Relaxed structures: NiAl(110) on Ti2N(101) (anti-rutile structure)

The metal film is strained to fit the substrate, and the learned potential PET-MAD placed it. DFT then relaxed the substrate's upper half and the film's two nearest planes, with the rest of the film rigid.

The substrate's slab alone (32 N and 64 Ti atoms), relaxed in r2SCAN+rVV10:
96
Lattice="0 -9.8499 0 11.5528 -4.9249 0 0 0 28.1108" pbc="T T F"
Ti 7.309 -11.367 5.503
Ti 4.415 -10.8 5.5
Ti 10.192 -10.8 5.5
Ti 1.533 -6.443 5.503
Ti 7.309 -6.443 5.503
Ti 4.415 -5.875 5.5
Ti 10.192 -5.875 5.5
Ti 1.533 -1.518 5.503
N 11.339 -12.368 5.941
N 2.673 -9.793 5.941
N 8.45 -9.793 5.941
N 5.563 -7.443 5.941
N 11.339 -7.443 5.941
N 2.673 -4.868 5.941
N 8.45 -4.868 5.941
N 5.563 -2.518 5.941
Ti 9.596 -13.219 6.743
Ti 0.93 -8.944 6.745
Ti 6.706 -8.944 6.745
Ti 3.819 -8.294 6.743
Ti 9.596 -8.294 6.743
Ti 0.93 -4.019 6.745
Ti 6.706 -4.019 6.745
Ti 3.819 -3.369 6.743
Ti 5.643 -11.336 7.863
Ti 11.419 -11.336 7.863
Ti 2.755 -10.827 7.863
Ti 8.531 -10.827 7.863
Ti 5.643 -6.412 7.863
Ti 11.419 -6.412 7.863
Ti 2.755 -5.902 7.863
Ti 8.531 -5.902 7.863
N 9.719 -12.32 8.602
N 1.055 -9.843 8.602
N 6.831 -9.843 8.602
N 3.942 -7.395 8.602
N 9.719 -7.395 8.602
N 1.055 -4.918 8.602
N 6.831 -4.918 8.602
N 3.942 -2.47 8.602
Ti 10.955 -13.774 9.362
Ti 5.178 -8.849 9.362
Ti 10.955 -8.849 9.362
Ti 2.29 -8.388 9.362
Ti 8.067 -8.388 9.362
Ti 5.178 -3.924 9.362
Ti 2.29 -3.463 9.362
Ti 8.067 -3.463 9.362
Ti 4.025 -11.333 10.425
Ti 9.801 -11.333 10.425
Ti 6.912 -10.832 10.426
Ti 4.025 -6.408 10.425
Ti 9.801 -6.408 10.425
Ti 1.136 -5.907 10.426
Ti 6.912 -5.907 10.426
Ti 1.136 -0.982 10.426
N 8.131 -12.308 11.173
N 5.242 -9.857 11.172
N 11.018 -9.857 11.172
N 2.354 -7.383 11.173
N 8.131 -7.383 11.173
N 5.242 -4.932 11.172
N 11.018 -4.932 11.172
N 2.354 -2.458 11.173
Ti 3.526 -8.894 11.901
Ti 9.302 -8.894 11.901
Ti 0.638 -8.346 11.902
Ti 6.414 -8.346 11.902
Ti 3.526 -3.969 11.901
Ti 9.302 -3.969 11.901
Ti 0.638 -3.421 11.902
Ti 6.414 -3.421 11.902
Ti 8.266 -11.425 13.039
Ti 5.378 -10.741 13.038
Ti 11.155 -10.741 13.038
Ti 2.49 -6.5 13.039
Ti 8.266 -6.5 13.039
Ti 5.378 -5.816 13.038
Ti 11.155 -5.816 13.038
Ti 2.49 -1.575 13.039
N 6.508 -12.254 13.835
N 3.62 -9.912 13.834
N 9.396 -9.912 13.834
N 0.732 -7.329 13.835
N 6.508 -7.329 13.835
N 3.62 -4.987 13.834
N 9.396 -4.987 13.834
N 0.732 -2.404 13.835
Ti 10.517 -13.242 14.255
Ti 1.855 -8.922 14.256
Ti 7.632 -8.922 14.256
Ti 4.741 -8.317 14.255
Ti 10.517 -8.317 14.255
Ti 1.855 -3.997 14.256
Ti 7.632 -3.997 14.256
Ti 4.741 -3.392 14.255

The strained film alone (36 Al and 36 Ni atoms), relaxed in r2SCAN+rVV10:
72
Lattice="0 -9.8499 0 11.5528 -4.9249 0 0 0 28.1108" pbc="T T F"
Al 8.236 -10.507 16.619
Al 4.385 -8.865 16.619
Al 9.519 -7.771 16.619
Al 0.534 -7.224 16.619
Al 5.668 -6.129 16.619
Al 10.803 -5.035 16.619
Al 1.817 -4.488 16.619
Al 6.952 -3.393 16.619
Al 3.101 -1.752 16.619
Ni 9.519 -12.696 16.774
Ni 5.668 -11.055 16.774
Ni 10.803 -9.96 16.774
Ni 1.817 -9.413 16.774
Ni 6.952 -8.319 16.774
Ni 3.101 -6.677 16.774
Ni 8.235 -5.582 16.774
Ni 4.384 -3.941 16.774
Ni 0.533 -2.299 16.774
Ni 11.444 -13.517 18.634
Ni 7.593 -11.875 18.634
Al 10.161 -11.328 18.605
Ni 3.742 -10.233 18.634
Al 6.31 -9.686 18.605
Ni 8.877 -9.139 18.634
Al 11.444 -8.592 18.605
Al 2.459 -8.045 18.605
Ni 5.026 -7.497 18.634
Al 7.593 -6.95 18.605
Ni 10.161 -6.403 18.634
Ni 1.175 -5.856 18.634
Al 3.742 -5.309 18.605
Ni 6.31 -4.761 18.634
Al 8.877 -4.214 18.605
Ni 2.459 -3.12 18.634
Al 5.026 -2.573 18.605
Al 1.175 -0.931 18.605
Ni 9.519 -12.696 20.551
Ni 5.668 -11.054 20.551
Al 8.235 -10.507 20.551
Ni 10.803 -9.96 20.551
Ni 1.817 -9.413 20.551
Al 4.384 -8.865 20.551
Ni 6.952 -8.318 20.551
Al 9.519 -7.771 20.551
Al 0.534 -7.224 20.551
Ni 3.101 -6.676 20.551
Al 5.668 -6.129 20.551
Ni 8.235 -5.582 20.551
Al 10.803 -5.035 20.551
Al 1.817 -4.488 20.551
Ni 4.385 -3.94 20.551
Al 6.952 -3.393 20.551
Ni 0.534 -2.299 20.551
Al 3.101 -1.752 20.551
Ni 11.444 -13.517 22.571
Ni 7.594 -11.875 22.571
Al 10.161 -11.328 22.571
Ni 3.743 -10.233 22.571
Al 6.31 -9.686 22.571
Ni 8.877 -9.139 22.571
Al 11.444 -8.592 22.571
Al 2.459 -8.045 22.571
Ni 5.026 -7.497 22.571
Al 7.594 -6.95 22.571
Ni 10.161 -6.403 22.571
Ni 1.175 -5.856 22.571
Al 3.743 -5.309 22.571
Ni 6.31 -4.761 22.571
Al 8.877 -4.214 22.571
Ni 2.459 -3.12 22.571
Al 5.026 -2.572 22.571
Al 1.175 -0.931 22.571
